Relaxed crystal structures

UNiAs (P63/mmc), relaxed in r2SCAN:
{"group": "P6_3/mmc", "cell": {"a": 4.049, "c": 7.905}, "sites": [["U", "2a", 0, 0, 0], ["Ni", "2c", "1/3", "2/3", 0.25], ["As", "2d", "1/3", "2/3", 0.75]]}

UPdAsH (P3m1), relaxed in r2SCAN:
{"group": "P3m1", "cell": {"a": 4.356, "c": 3.894}, "sites": [["U", "1a", 0, 0, 0], ["Pd", "1b", "1/3", "2/3", 0.5136], ["As", "1c", "2/3", "1/3", 0.4831], ["H", "1b", "1/3", "2/3", -0.001]]}

UPdAs (C2/m), relaxed in r2SCAN:
{"group": "C2/m", "cell": {"a": 7.596, "b": 4.34, "c": 7.602, "beta": 91.5}, "sites": [["U", "2a", 0, 0, 0], ["U", "2c", 0, 0, 0.5], ["Pd", "4i", 0.3352, 0, 0.2351], ["As", "4i", 0.3326, 0, 0.7385]]}
